Relaxed structures: P6/mmm MgB2(10-11) on I41/amd MoB(001)

3 cells of MgB2(10-11) on 4 of MoB(001), with [01-1-1] along [010]; the film is strained by +0.4% and −4.3% in the plane and +0.1% along its normal. The learned potential PET-MAD placed the film on the substrate, for up to three pairs of terminations. DFT then relaxed up to 6 Å on each side of the interface, with the rest of the substrate held and the rest of the film rigid, and the same atoms of each slab alone.

The interface (60 B, 18 Mg and 24 Mo atoms), relaxed in r2SCAN+rVV10:
102
Lattice="6.2301 0 0 0 6.2301 0 0 0 38.4" pbc="T T F"
B 1.558 0.004 7.386
B 4.673 0.004 7.386
B 1.558 3.119 7.386
B 4.673 3.119 7.386
Mo 0 1.559 7.715
Mo 3.115 1.559 7.715
Mo 0 4.674 7.715
Mo 3.115 4.674 7.715
Mo 1.557 0 9.616
Mo 4.672 0 9.616
Mo 1.557 3.115 9.616
Mo 4.672 3.115 9.616
B 3.113 1.557 10.248
B 6.228 1.557 10.248
B 3.113 4.672 10.248
B 6.228 4.672 10.248
B 1.556 1.558 11.319
B 4.671 1.558 11.319
B 1.556 4.673 11.319
B 4.671 4.673 11.319
Mo 3.114 0.002 12.019
Mo 6.229 0.002 12.019
Mo 3.114 3.117 12.019
Mo 6.229 3.117 12.019
Mo 1.557 1.544 13.801
Mo 4.665 1.539 13.785
Mo 1.561 4.694 13.811
Mo 4.664 4.689 13.789
B 3.104 0.001 14.547
B 6.228 0.005 14.534
B 0.011 3.116 14.48
B 3.1 3.123 14.492
B 0.003 1.555 15.533
B 3.106 1.561 15.538
B 6.225 4.678 15.541
B 3.11 4.681 15.558
Mo 4.678 3.107 16.145
Mo 1.536 3.109 16.234
Mo 1.537 0.023 16.324
Mo 4.674 0.022 16.253
Mo 3.178 1.597 18.014
Mo 6.191 4.613 18.021
Mo 3.102 4.688 18.068
Mo 0.015 1.541 18.315
B 4.658 3.131 18.308
B 1.576 3.152 18.666
B 4.63 6.208 18.712
B 1.624 6.17 18.772
B 4.513 1.18 19.987
B 0.412 3.294 19.994
B 2.441 5.362 20.195
Mg 2.092 1.532 20.54
Mg 4.207 3.605 20.506
Mg 0.05 5.709 20.542
B 5.937 1.872 20.731
B 1.828 3.922 20.808
B 3.888 5.978 20.788
B 0.456 1.121 22.208
B 2.565 3.166 22.205
B 4.646 5.245 22.198
Mg 4.308 1.435 22.574
Mg 0.145 3.499 22.576
Mg 2.231 5.578 22.605
B 1.897 1.745 22.945
B 6.061 5.914 22.945
B 3.981 3.83 22.954
B 2.638 1.017 24.338
B 4.71 3.1 24.342
B 0.56 5.172 24.339
Mg 0.238 1.34 24.711
Mg 2.313 3.417 24.712
Mg 4.392 5.496 24.711
B 4.068 1.664 25.1
B 6.145 3.741 25.1
B 1.991 5.817 25.1
B 4.827 0.905 26.506
B 0.673 2.982 26.506
B 2.75 5.059 26.506
Mg 2.419 1.236 26.838
Mg 4.496 3.313 26.838
Mg 0.343 5.389 26.838
B 0.023 1.555 27.205
B 2.1 3.632 27.205
B 4.176 5.709 27.205
B 0.777 0.799 28.625
B 2.854 2.876 28.625
B 4.931 4.953 28.625
Mg 4.595 1.135 28.889
Mg 0.442 3.212 28.889
Mg 2.518 5.289 28.889
B 2.156 1.497 29.313
B 4.232 3.574 29.313
B 0.079 5.65 29.313
B 2.932 0.722 30.833
B 5.009 2.798 30.833
B 0.855 4.875 30.833
Mg 0.522 1.053 31.121
Mg 2.599 3.13 31.121
Mg 4.676 5.206 31.121
B 4.32 1.412 31.237
B 0.166 3.489 31.237
B 2.243 5.565 31.237

The strained slab of P6/mmm MgB2(10-11) alone (36 B and 18 Mg atoms), relaxed in r2SCAN+rVV10:
54
Lattice="6.2301 0 0 0 6.2301 0 0 0 24" pbc="T T F"
B 4.606 1.096 6.471
B 0.453 3.173 6.471
B 2.53 5.249 6.471
Mg 2.163 1.462 6.633
Mg 4.24 3.539 6.633
Mg 0.087 5.616 6.633
B 5.968 1.811 6.856
B 1.814 3.888 6.856
B 3.891 5.965 6.856
B 0.495 1.054 8.464
B 2.571 3.131 8.464
B 4.648 5.208 8.463
Mg 4.282 1.42 8.85
Mg 0.129 3.497 8.85
Mg 2.206 5.574 8.85
B 1.862 1.764 9.117
B 3.939 3.84 9.117
B 6.016 5.917 9.117
B 2.62 1.006 10.576
B 4.696 3.083 10.576
B 0.543 5.16 10.576
Mg 0.213 1.336 10.936
Mg 2.29 3.413 10.936
Mg 4.367 5.489 10.936
B 4.032 1.67 11.298
B 6.109 3.747 11.298
B 1.956 5.823 11.298
B 4.791 0.912 12.705
B 0.638 2.988 12.705
B 2.714 5.065 12.705
Mg 2.384 1.242 13.037
Mg 4.46 3.319 13.037
Mg 0.307 5.395 13.037
B 6.217 1.561 13.404
B 2.064 3.638 13.404
B 4.141 5.715 13.404
B 0.741 0.805 14.824
B 2.818 2.882 14.824
B 4.895 4.959 14.824
Mg 4.559 1.141 15.087
Mg 0.406 3.218 15.087
Mg 2.483 5.295 15.087
B 2.12 1.503 15.512
B 4.197 3.58 15.512
B 0.043 5.656 15.512
B 2.896 0.728 17.031
B 4.973 2.804 17.031
B 0.819 4.881 17.031
Mg 0.487 1.059 17.32
Mg 2.563 3.136 17.32
Mg 4.64 5.212 17.32
B 4.284 1.418 17.436
B 0.131 3.494 17.436
B 2.207 5.571 17.436
